Relaxed crystal structures

Sc3O5 (P-6m2), relaxed in r2SCAN:
{"group": "P-6m2", "cell": {"a": 3.359, "c": 10.2}, "sites": [["Sc", "1a", 0, 0, 0], ["Sc", "2h", "1/3", "2/3", 0.3038], ["O", "1c", "1/3", "2/3", 0], ["O", "2g", 0, 0, 0.2063], ["O", "2i", "2/3", "1/3", 0.3922]]}

Sc3O5 (P-1), relaxed in r2SCAN:
{"group": "P-1", "cell": {"a": 5.352, "b": 5.375, "c": 22.194, "alpha": 91.54, "beta": 85.07, "gamma": 119.99}, "sites": [["Sc", "2i", 0.328, 0.6657, 0.0147], ["Sc", "2i", 0.9631, -0.0084, 0.092], ["Sc", "2i", 0.6187, 0.3234, 0.1213], ["Sc", "2i", 0.2532, 0.6493, 0.199], ["Sc", "2i", 0.9093, -0.0196, 0.2278], ["Sc", "2i", 0.5445, 0.3075, 0.3051], ["Sc", "2i", 0.1992, 0.6381, 0.3353], ["Sc", "2i", 0.8353, -0.032, 0.4079], ["Sc", "2i", 0.4805, 0.2851, 0.443], ["O", "2i", 0.3462, 0.3286, 0.0533], ["O", "2i", 0.6455, 0.0303, 0.0533], ["O", "2i", 0.9442, 0.6277, 0.0534], ["O", "2i", 0.2357, -0.0136, 0.1601], ["O", "2i", 0.9364, 0.2848, 0.16], ["O", "2i", 0.6371, 0.687, 0.16], ["O", "2i", 0.9288, 0.6444, 0.2665], ["O", "2i", 0.2242, 0.3445, 0.2671], ["O", "2i", 0.5265, 0.942, 0.267], ["O", "2i", 0.8114, 0.3038, 0.3736], ["O", "2i", 0.5229, 0.6021, 0.3724], ["O", "2i", 0.2177, 0.0028, 0.372], ["O", "2i", 0.4489, -0.0912, 0.4731], ["O", "2i", 0.7882, 0.6846, 0.4775], ["O", "2i", 0.1013, 0.2978, 0.4653]]}

Sc3O5 (P1), relaxed in r2SCAN:
{"group": "P1", "cell": {"a": 8.581, "b": 8.546, "c": 8.528, "alpha": 109.33, "beta": 109.03, "gamma": 109.6}, "sites": [["Sc", "1a", 0.5, 0, 0], ["Sc", "1a", 0.0033, 0.499, 0.0027], ["Sc", "1a", 0.0002, -0.0066, 0.5008], ["Sc", "1a", 0.2395, 0.1926, 0.9552], ["Sc", "1a", 0.9627, 0.24, 0.2217], ["Sc", "1a", 0.2196, 0.9621, 0.2599], ["Sc", "1a", 0.7471, 0.7721, 0.0292], ["Sc", "1a", 0.0408, 0.74, 0.7892], ["Sc", "1a", 0.8061, 0.0484, 0.7715], ["Sc", "1a", 0.75, 0.2878, 0.5399], ["Sc", "1a", 0.5441, 0.7752, 0.283], ["Sc", "1a", 0.2898, 0.5263, 0.7498], ["Sc", "1a", 0.2251, 0.6941, 0.4606], ["Sc", "1a", 0.4679, 0.2492, 0.7155], ["Sc", "1a", 0.7261, 0.4618, 0.2582], ["O", "1a", 0.5284, 0.7249, 0.5278], ["O", "1a", 0.4598, 0.4833, 0.2631], ["O", "1a", 0.4896, 0.5396, 0.4457], ["O", "1a", 0.5429, 0.5225, 0.7996], ["O", "1a", 0.8095, 0.542, 0.5326], ["O", "1a", 0.4742, 0.1909, 0.4608], ["O", "1a", 0.1915, 0.4462, 0.4713], ["O", "1a", 0.7235, 0.9796, 0.9454], ["O", "1a", 0.9578, 0.7207, 0.9943], ["O", "1a", 0.9915, 0.9495, 0.7338], ["O", "1a", 0.2739, 0.0049, 0.0491], ["O", "1a", 0.0552, 0.2699, 0.0191], ["O", "1a", 0.0077, 0.0362, 0.2737], ["O", "1a", 0.7612, 0.7199, 0.2632], ["O", "1a", 0.2722, 0.7757, 0.7351], ["O", "1a", 0.7366, 0.2627, 0.7902], ["O", "1a", 0.2186, 0.2581, 0.7347], ["O", "1a", 0.7336, 0.212, 0.2695], ["O", "1a", 0.2769, 0.7302, 0.2406], ["O", "1a", 0.9575, 0.502, 0.2319], ["O", "1a", 0.2219, 0.9476, 0.5092], ["O", "1a", 0.506, 0.2439, 0.9783], ["O", "1a", 0.0466, 0.4887, 0.7779], ["O", "1a", 0.7614, 0.0312, 0.5019], ["O", "1a", 0.4932, 0.7706, 0.0405]]}

Sc3O5 (P1), relaxed in r2SCAN:
{"group": "P1", "cell": {"a": 5.34, "b": 5.343, "c": 39.612, "alpha": 89.39, "beta": 89.47, "gamma": 120.08}, "sites": [["Sc", "1a", 0.3333, 0.6667, 0.9874], ["Sc", "1a", -0.0023, -0.0042, 0.0255], ["Sc", "1a", 0.6626, 0.3292, 0.0356], ["Sc", "1a", 0.3214, 0.6547, 0.0834], ["Sc", "1a", -0.0139, -0.0141, 0.0998], ["Sc", "1a", 0.6464, 0.3125, 0.1428], ["Sc", "1a", 0.3111, 0.6435, 0.1595], ["Sc", "1a", -0.0287, -0.0298, 0.2028], ["Sc", "1a", 0.6357, 0.3009, 0.219], ["Sc", "1a", 0.2959, 0.6277, 0.2626], ["Sc", "1a", -0.0394, -0.0414, 0.2788], ["Sc", "1a", 0.6208, 0.2854, 0.3223], ["Sc", "1a", 0.2853, 0.6161, 0.3386], ["Sc", "1a", -0.0545, -0.0571, 0.3821], ["Sc", "1a", 0.6102, 0.2738, 0.3984], ["Sc", "1a", 0.2704, 0.6006, 0.4419], ["Sc", "1a", -0.0651, -0.0687, 0.4582], ["Sc", "1a", 0.5951, 0.2581, 0.5017], ["Sc", "1a", 0.2598, 0.589, 0.5179], ["Sc", "1a", -0.08, -0.0842, 0.5615], ["Sc", "1a", 0.5845, 0.2465, 0.5777], ["Sc", "1a", 0.2447, 0.5733, 0.6213], ["Sc", "1a", -0.0906, -0.0958, 0.6375], ["Sc", "1a", 0.5694, 0.231, 0.6809], ["Sc", "1a", 0.2338, 0.5614, 0.6974], ["Sc", "1a", -0.1048, -0.1096, 0.7403], ["Sc", "1a", 0.5601, 0.2183, 0.7571], ["Sc", "1a", 0.2117, 0.552, 0.8032], ["Sc", "1a", -0.1351, -0.147, 0.8152], ["Sc", "1a", 0.5681, 0.1903, 0.8587], ["O", "1a", 0.3488, 0.3328, 0.003], ["O", "1a", 0.6675, 0.0158, 0.0026], ["O", "1a", 0.983, 0.6513, 0.0024], ["O", "1a", 0.2973, -0.0042, 0.0619], ["O", "1a", -0.0133, 0.2921, 0.0619], ["O", "1a", 0.6905, 0.686, 0.0618], ["O", "1a", 0.0185, 0.6514, 0.1218], ["O", "1a", 0.314, 0.3492, 0.1219], ["O", "1a", 0.6163, 0.9468, 0.1219], ["O", "1a", 0.9397, 0.3065, 0.1814], ["O", "1a", 0.6411, 0.6054, 0.1814], ["O", "1a", 0.3421, 0.0078, 0.1814], ["O", "1a", 0.6668, -0.0356, 0.2412], ["O", "1a", -0.0342, 0.6652, 0.2412], ["O", "1a", 0.2651, 0.2635, 0.2412], ["O", "1a", 0.5899, 0.6221, 0.301], ["O", "1a", 0.2903, 0.9208, 0.301], ["O", "1a", -0.0085, 0.3225, 0.301], ["O", "1a", 0.3165, 0.2798, 0.3608], ["O", "1a", 0.6152, -0.0196, 0.3608], ["O", "1a", 0.9148, 0.5786, 0.3608], ["O", "1a", 0.2394, -0.0627, 0.4206], ["O", "1a", -0.06, 0.236, 0.4206], ["O", "1a", 0.6411, 0.6377, 0.4206], ["O", "1a", -0.034, 0.5949, 0.4804], ["O", "1a", 0.2648, 0.2956, 0.4804], ["O", "1a", 0.5644, 0.8938, 0.4804], ["O", "1a", 0.889, 0.2524, 0.5402], ["O", "1a", 0.5896, 0.5512, 0.5401], ["O", "1a", 0.2906, -0.0471, 0.5401], ["O", "1a", 0.6156, -0.0898, 0.5999], ["O", "1a", -0.0857, 0.6107, 0.5999], ["O", "1a", 0.2141, 0.209, 0.6], ["O", "1a", 0.5387, 0.5682, 0.6597], ["O", "1a", 0.2386, 0.8657, 0.6597], ["O", "1a", -0.0594, 0.2681, 0.6597], ["O", "1a", 0.2652, 0.2236, 0.7192], ["O", "1a", 0.5647, -0.0733, 0.7194], ["O", "1a", 0.8623, 0.5237, 0.7195], ["O", "1a", 0.1857, -0.1228, 0.779], ["O", "1a", -0.1064, 0.1831, 0.7791], ["O", "1a", 0.579, 0.5782, 0.7791], ["O", "1a", -0.1049, 0.5265, 0.8376], ["O", "1a", 0.2399, 0.2188, 0.8357], ["O", "1a", 0.5275, 0.8492, 0.8378], ["O", "1a", 0.1818, 0.179, 0.8718], ["O", "1a", 0.6426, 0.1819, 0.9178], ["O", "1a", 0.4773, 0.1121, 0.9421], ["O", "1a", 0.4541, 0.6192, 0.9063], ["O", "1a", 0.2911, 0.5458, 0.931]]}

Sc16O23(O2) (P1), no spin, relaxed in r2SCAN:
{"group": "P1", "cell": {"a": 8.583, "b": 8.566, "c": 8.482, "alpha": 109.51, "beta": 109.04, "gamma": 109.34}, "sites": [["Sc", "1a", 0.49, 0.48, 0.49], ["Sc", "1a", 0.4997, 0.0059, -0.0008], ["Sc", "1a", -0.0004, 0.508, -0.0024], ["Sc", "1a", -0.0001, 0.0094, 0.4999], ["Sc", "1a", 0.2516, 0.2212, 0.9636], ["Sc", "1a", 0.9614, 0.2549, 0.2143], ["Sc", "1a", 0.2108, 0.9652, 0.2456], ["Sc", "1a", 0.7488, 0.7917, 0.0337], ["Sc", "1a", 0.0333, 0.7574, 0.7842], ["Sc", "1a", 0.802, 0.0583, 0.7618], ["Sc", "1a", 0.7547, 0.2935, 0.5378], ["Sc", "1a", 0.5373, 0.7631, 0.2929], ["Sc", "1a", 0.2885, 0.544, 0.7523], ["Sc", "1a", 0.2202, 0.7144, 0.4567], ["Sc", "1a", 0.4644, 0.252, 0.7143], ["Sc", "1a", 0.7079, 0.4697, 0.2474], ["O", "1a", 0.5116, 0.8603, 0.5636], ["O", "1a", 0.6277, 0.7688, 0.5747], ["O", "1a", 0.5433, 0.5361, 0.7712], ["O", "1a", 0.7708, 0.5464, 0.5332], ["O", "1a", 0.4648, 0.2234, 0.452], ["O", "1a", 0.4503, 0.471, 0.226], ["O", "1a", 0.2334, 0.4694, 0.4634], ["O", "1a", 0.7307, 1.0003, 0.9585], ["O", "1a", 0.9529, 0.7343, 0.9885], ["O", "1a", 1.0039, 0.9686, 0.7317], ["O", "1a", 0.2737, 0.0164, 0.0469], ["O", "1a", 0.0486, 0.2835, 0.0137], ["O", "1a", 0.0115, 0.0542, 0.2719], ["O", "1a", 0.7716, 0.7351, 0.2631], ["O", "1a", 0.2582, 0.7774, 0.7284], ["O", "1a", 0.7328, 0.28, 0.7782], ["O", "1a", 0.2287, 0.281, 0.7361], ["O", "1a", 0.7335, 0.2317, 0.2695], ["O", "1a", 0.2634, 0.7353, 0.219], ["O", "1a", 0.9537, 0.5117, 0.232], ["O", "1a", 0.2305, 0.9694, 0.5068], ["O", "1a", 0.5071, 0.2405, 0.963], ["O", "1a", 0.037, 0.496, 0.7611], ["O", "1a", 0.7718, 0.0489, 0.4925], ["O", "1a", 0.4919, 0.7714, 0.0381]]}

Sc3O5 (P21/c), relaxed in r2SCAN:
{"group": "P2_1/c", "cell": {"a": 27.093, "b": 5.343, "c": 5.649, "beta": 98.8}, "sites": [["Sc", "4e", 0.0417, -0.0001, 0.7267], ["Sc", "4e", 0.1028, -0.0001, 0.3242], ["Sc", "4e", 0.1863, 0.5001, 0.2773], ["Sc", "4e", 0.2471, 0.4997, 0.8751], ["Sc", "4e", 0.3324, 0.0091, 0.834], ["Sc", "4e", 0.3888, -0.025, 0.4334], ["O", "4e", 0.029, 0.8503, 0.3606], ["O", "4e", 0.0722, 0.2989, 0.5255], ["O", "4e", 0.1155, 0.8505, 0.6904], ["O", "4e", 0.1735, 0.3496, 0.9115], ["O", "4e", 0.2166, 0.7986, 0.0757], ["O", "4e", 0.2605, 0.3494, 0.2405], ["O", "4e", 0.3175, 0.8517, 0.4522], ["O", "4e", 0.3641, 0.2979, 0.6331], ["O", "4e", 0.4012, 0.8415, 0.7761], ["O", "4e", 0.4823, 0.0685, 0.472]]}

Sc3O5 (C2/m), relaxed in r2SCAN:
{"group": "C2/m", "cell": {"a": 12.616, "b": 3.234, "c": 8.682, "beta": 89.22}, "sites": [["Sc", "4i", 0.6396, 0, 0.4593], ["Sc", "4i", 0.6712, 0, 0.1103], ["Sc", "4i", 0.9402, 0, 0.2349], ["O", "4i", 0.1432, 0, 0.2659], ["O", "4i", 0.8286, 0, 0.0577], ["O", "4i", 0.8142, 0, 0.4074], ["O", "4i", 0.4787, 0, 0.362], ["O", "4i", 0.5047, 0, 0.0832]]}

Sc3O5 (C2/c), relaxed in r2SCAN:
{"group": "C2/c", "cell": {"a": 23.516, "b": 5.412, "c": 5.753, "beta": 81.65}, "sites": [["Sc", "8f", 0.2979, 0.2532, 0.6693], ["Sc", "8f", 0.3664, 0.243, 0.1786], ["Sc", "8f", 0.4614, 0.7316, 0.0066], ["O", "8f", 0.2833, 0.0977, 0.3196], ["O", "8f", 0.3325, 0.5506, 0.4257], ["O", "8f", 0.3802, 0.1066, 0.5288], ["O", "8f", 0.4487, 0.5997, 0.6738], ["O", "8f", 0.4721, 0.0865, 0.8275]]}

Sc3O5 (C2/c), relaxed in r2SCAN:
{"group": "C2/c", "cell": {"a": 13.996, "b": 10.076, "c": 11.35, "beta": 108.37}, "sites": [["Sc", "8f", 0.5816, 0.8946, 0.085], ["Sc", "8f", 0.5775, 0.3825, 0.0685], ["Sc", "8f", 0.8339, 0.8859, 0.1315], ["Sc", "8f", 0.8438, 0.37, 0.0766], ["Sc", "8f", 0.7729, 0.6281, 0.2766], ["Sc", "4e", 0, 0.6039, 0.25], ["Sc", "4e", 0, 0.1013, 0.25], ["O", "8f", 0.6435, 0.7509, -0.0007], ["O", "8f", 0.7072, 0.7548, 0.1276], ["O", "8f", 0.7136, 0.0117, 0.0701], ["O", "8f", 0.7139, 0.2816, 0.092], ["O", "8f", 0.9431, 0.9831, 0.0815], ["O", "8f", 0.9708, 0.2479, 0.1031], ["O", "8f", 0.9641, 0.5162, 0.0859], ["O", "8f", 0.9052, 0.7527, 0.2746], ["O", "8f", 0.8672, 0.0242, 0.2791], ["O", "8f", 0.859, 0.4796, 0.2372]]}

Sc3O5 (P1), relaxed in r2SCAN:
{"group": "P1", "cell": {"a": 9.89, "b": 9.873, "c": 9.881, "alpha": 89.92, "beta": 89.57, "gamma": 90.06}, "sites": [["Sc", "1a", 0.75, 0.75, 0.75], ["Sc", "1a", 0.246, 0.7528, 0.7476], ["Sc", "1a", 0.7506, 0.248, 0.7551], ["Sc", "1a", 0.7493, 0.7451, 0.2484], ["Sc", "1a", 0.7514, 0.2507, 0.2481], ["Sc", "1a", 0.24, 0.7401, 0.2398], ["Sc", "1a", 0.2466, 0.2457, 0.7415], ["Sc", "1a", 0.9561, -0.0079, 0.2397], ["Sc", "1a", 0.4594, 0.4985, 0.7524], ["Sc", "1a", 0.5363, 0.0022, 0.7541], ["Sc", "1a", 0.026, 0.4979, 0.2381], ["Sc", "1a", 0.0404, -0.0015, 0.7391], ["Sc", "1a", 0.5323, 0.4969, 0.2449], ["Sc", "1a", 0.4779, -0.0106, 0.2189], ["Sc", "1a", 0.9643, 0.4993, 0.7504], ["Sc", "1a", 0.2511, 0.9676, -0.0043], ["Sc", "1a", 0.7474, 0.4635, 0.5023], ["Sc", "1a", 0.7485, 0.5342, -0.0021], ["Sc", "1a", 0.7531, 0.0372, -0.0059], ["Sc", "1a", 0.2575, 0.5429, 0.5028], ["Sc", "1a", 0.2469, 0.4593, -0.0008], ["Sc", "1a", 0.7511, 0.9608, 0.5011], ["Sc", "1a", 0.0026, 0.2508, 0.9606], ["Sc", "1a", 0.5116, 0.7428, 0.4669], ["Sc", "1a", 0.0015, 0.7473, 0.5345], ["Sc", "1a", 0.4937, 0.255, 0.0346], ["Sc", "1a", -0.0016, 0.7511, 0.0293], ["Sc", "1a", 0.5048, 0.2511, 0.5497], ["Sc", "1a", 0.9846, 0.2455, 0.4793], ["Sc", "1a", 0.4967, 0.7432, 0.96], ["O", "1a", 0.4126, 0.1022, 0.4005], ["O", "1a", 0.8904, 0.6549, 0.8799], ["O", "1a", 0.1088, 0.8459, 0.8833], ["O", "1a", 0.6032, 0.3375, 0.381], ["O", "1a", 0.6095, 0.6539, 0.1174], ["O", "1a", 0.0962, 0.1606, 0.6204], ["O", "1a", 0.8849, 0.3488, 0.6203], ["O", "1a", 0.3879, 0.8339, 0.1179], ["O", "1a", 0.6092, 0.8446, 0.6187], ["O", "1a", 0.0881, 0.364, 0.1051], ["O", "1a", 0.8936, 0.1508, 0.1176], ["O", "1a", 0.3919, 0.6551, 0.6168], ["O", "1a", 0.3881, 0.345, 0.8768], ["O", "1a", 0.8902, 0.8411, 0.3771], ["O", "1a", 0.1086, 0.641, 0.3782], ["O", "1a", 0.6131, 0.1558, 0.8846], ["O", "1a", 0.3897, 0.4098, 0.1374], ["O", "1a", 0.8784, 0.8899, 0.6515], ["O", "1a", 0.8816, 0.1071, 0.8426], ["O", "1a", 0.3824, 0.622, 0.3458], ["O", "1a", 0.1193, 0.6024, 0.6503], ["O", "1a", 0.628, 0.1075, 0.155], ["O", "1a", 0.6167, 0.8846, 0.3441], ["O", "1a", 0.1169, 0.389, 0.8378], ["O", "1a", 0.6169, 0.606, 0.844], ["O", "1a", 0.1393, 0.1533, 0.3272], ["O", "1a", 0.1184, 0.8956, 0.16], ["O", "1a", 0.6167, 0.3899, 0.6566], ["O", "1a", 0.8804, 0.3902, 0.3502], ["O", "1a", 0.3816, 0.8878, 0.8448], ["O", "1a", 0.3994, 0.1271, 0.6778], ["O", "1a", 0.8783, 0.6088, 0.1507], ["O", "1a", 0.1547, 0.3692, 0.3861], ["O", "1a", 0.6541, 0.8794, 0.8944], ["O", "1a", 0.8453, 0.8802, 0.1078], ["O", "1a", 0.3447, 0.3837, 0.6002], ["O", "1a", 0.6626, 0.1174, 0.6092], ["O", "1a", 0.1506, 0.6246, 0.1033], ["O", "1a", 0.3424, 0.6166, 0.8879], ["O", "1a", 0.8564, 0.1127, 0.3907], ["O", "1a", 0.8428, 0.6173, 0.6094], ["O", "1a", 0.367, 0.1054, 0.0935], ["O", "1a", 0.1549, 0.117, 0.888], ["O", "1a", 0.6551, 0.6151, 0.3922], ["O", "1a", 0.3431, 0.8916, 0.3895], ["O", "1a", 0.8442, 0.3814, 0.8898], ["O", "1a", 0.6606, 0.3807, 0.1123], ["O", "1a", 0.1452, 0.8677, 0.6123], ["O", "1a", 0.2173, 0.2577, 0.3189], ["O", "1a", 0.3294, 0.0105, 0.4587]]}

Sc3O5 (P-1), relaxed in r2SCAN:
{"group": "P-1", "cell": {"a": 5.35, "b": 5.355, "c": 37.584, "alpha": 86.15, "beta": 91.19, "gamma": 119.89}, "sites": [["Sc", "2i", 0.3324, 0.6624, 0.0086], ["Sc", "2i", 0.9937, 0.9711, 0.0544], ["Sc", "2i", 0.6581, 0.2956, 0.0716], ["Sc", "2i", 0.3193, 0.6044, 0.1173], ["Sc", "2i", 0.9842, 0.9291, 0.1346], ["Sc", "2i", 0.6455, 0.238, 0.1802], ["Sc", "2i", 0.3098, 0.5623, 0.1976], ["Sc", "2i", 0.9711, 0.871, 0.2435], ["Sc", "2i", 0.6358, 0.196, 0.2603], ["Sc", "2i", 0.2955, 0.5047, 0.3072], ["Sc", "2i", 0.9615, 0.8305, 0.3235], ["Sc", "2i", 0.6193, 0.1314, 0.3654], ["Sc", "2i", 0.2954, 0.4555, 0.3899], ["Sc", "2i", 0.9129, 0.7493, 0.4301], ["Sc", "2i", 0.5894, 0.0733, 0.4456], ["O", "2i", 0.3638, 0.3167, 0.0315], ["O", "2i", 0.6629, 0.0177, 0.0315], ["O", "2i", 0.9617, 0.6154, 0.0315], ["O", "2i", 0.2879, 0.9501, 0.0945], ["O", "2i", 0.9888, 0.249, 0.0945], ["O", "2i", 0.6901, 0.6513, 0.0945], ["O", "2i", 1.0156, 0.5833, 0.1574], ["O", "2i", 0.3148, 0.2846, 0.1574], ["O", "2i", 0.6133, 0.8822, 0.1574], ["O", "2i", 0.9397, 0.2162, 0.2204], ["O", "2i", 0.6413, 0.5166, 0.2204], ["O", "2i", 0.3412, 0.918, 0.2204], ["O", "2i", 0.6678, 0.8519, 0.2838], ["O", "2i", 0.9641, 0.5496, 0.2835], ["O", "2i", 0.268, 0.1497, 0.2837], ["O", "2i", 0.596, 0.4911, 0.3479], ["O", "2i", 0.2847, 0.7756, 0.3459], ["O", "2i", 1.0013, 0.1894, 0.3462], ["O", "2i", 0.2949, 0.0756, 0.4073], ["O", "2i", 0.633, 0.8508, 0.4036], ["O", "2i", 0.9228, 0.4042, 0.4131], ["O", "2i", 0.6262, 0.7109, 0.4691], ["O", "2i", 0.4935, 0.4485, 0.4497], ["O", "2i", 0.1981, 0.858, 0.4768], ["O", "2i", 0.1157, 0.7639, 0.5099]]}

Sc3O5 (Pc), relaxed in r2SCAN:
{"group": "Pc", "cell": {"a": 7.927, "b": 9.991, "c": 9.77, "beta": 106.08}, "sites": [["Sc", "2a", 0, 0.0016, 0], ["Sc", "2a", 0.0097, 0.2452, 0.2097], ["Sc", "2a", 0.2665, 0.2476, 0.5418], ["Sc", "2a", 0.3025, 0.4652, 0.7958], ["Sc", "2a", 0.3181, 0.0247, 0.2985], ["Sc", "2a", 0.3607, 0.2516, 0.0716], ["Sc", "2a", 0.6323, 0.496, 0.663], ["Sc", "2a", 0.6334, 0.2503, 0.3795], ["Sc", "2a", 0.6342, 0.2638, 0.8885], ["Sc", "2a", 0.6403, 0.0044, 0.0855], ["Sc", "2a", 0.9322, 0.2546, 0.6945], ["Sc", "2a", 0.9535, 0.4614, 0.441], ["O", "2a", 0.1066, 0.3817, 0.6307], ["O", "2a", 0.1143, 0.1116, 0.3734], ["O", "2a", 0.1196, 0.3745, 0.0293], ["O", "2a", 0.1439, 0.3096, 0.8994], ["O", "2a", 0.1586, 0.3835, 0.3626], ["O", "2a", 0.163, 0.123, 0.6644], ["O", "2a", 0.1764, 0.135, 0.1237], ["O", "2a", 0.4553, 0.3835, 0.2484], ["O", "2a", 0.4585, 0.1244, 0.932], ["O", "2a", 0.4609, 0.1482, 0.4747], ["O", "2a", 0.4602, 0.3473, 0.6966], ["O", "2a", 0.4954, 0.3977, 0.9796], ["O", "2a", 0.5225, 0.1098, 0.218], ["O", "2a", 0.7082, 0.1424, 0.7417], ["O", "2a", 0.7601, 0.3903, 0.5378], ["O", "2a", 0.8052, 0.3448, 0.2657], ["O", "2a", 0.8082, 0.388, 0.827], ["O", "2a", 0.815, 0.1283, 0.5097], ["O", "2a", 0.8175, 0.1502, 0.0482], ["O", "2a", 0.8693, 0.0631, 0.7817]]}

Sc2O3 (Pc), no spin, relaxed in r2SCAN:
{"group": "Pc", "cell": {"a": 7.928, "b": 9.771, "c": 9.817, "beta": 107.98}, "sites": [["Sc", "2a", 0, 0.0175, 0], ["Sc", "2a", 0.0241, 0.2363, 0.2405], ["Sc", "2a", 0.289, 0.2434, 0.5589], ["Sc", "2a", 0.3361, 0.4614, 0.8157], ["Sc", "2a", 0.3383, 0.0298, 0.3087], ["Sc", "2a", 0.3828, 0.2523, 0.0699], ["Sc", "2a", 0.6583, 0.494, 0.676], ["Sc", "2a", 0.6592, 0.2573, 0.3962], ["Sc", "2a", 0.6686, 0.2431, 0.8935], ["Sc", "2a", 0.6654, -0.0083, 0.1139], ["Sc", "2a", 0.9709, 0.2619, 0.7131], ["Sc", "2a", 1.0065, 0.4804, 0.4456], ["O", "2a", 0.1414, 0.3958, 0.6353], ["O", "2a", 0.1325, 0.0973, 0.389], ["O", "2a", 0.1772, 0.35, 0.9142], ["O", "2a", 0.194, 0.3744, 0.3757], ["O", "2a", 0.1797, 0.1184, 0.6779], ["O", "2a", 0.183, 0.1576, 0.1302], ["O", "2a", 0.4753, 0.3836, 0.2497], ["O", "2a", 0.4801, 0.1174, 0.9424], ["O", "2a", 0.4872, 0.1556, 0.4925], ["O", "2a", 0.4897, 0.3375, 0.7118], ["O", "2a", 0.5411, 0.3894, 0.9933], ["O", "2a", 0.5389, 0.1047, 0.2319], ["O", "2a", 0.8282, 0.1081, 0.8029], ["O", "2a", 0.7927, 0.3922, 0.5584], ["O", "2a", 0.8358, 0.3519, 0.2915], ["O", "2a", 0.833, 0.378, 0.8421], ["O", "2a", 0.8369, 0.1268, 0.5275], ["O", "2a", 0.8306, 0.1441, 0.0818]]}
